Relaxed surfaces of Ca2InN (P63/mmc)

Miller indices refer to the conventional cell with roughly a = 3.5 Å, c = 16.0 Å. A slab's termination, or an adsorbate's site, needn't be the most stable one. Unless it was free, the lattice is the bulk crystal's, which may come from another functional.

A (0001) slab (4 Ca, 2 In and 2 N atoms, net moment 0.2 μB), relaxed in r2SCAN with the first 3 atoms held:
8
Lattice="3.5253 0 0 -1.7627 3.053 0 0 0 29.1017" pbc="T T F"
N 0 0 11.785
Ca 1.763 1.018 13.041
In 0 2.035 16.061
In 1.763 1.018 7.511
Ca 0 2.035 10.543
Ca 1.763 1.018 18.935
N 0 0 20.3
Ca 0 2.035 21.453
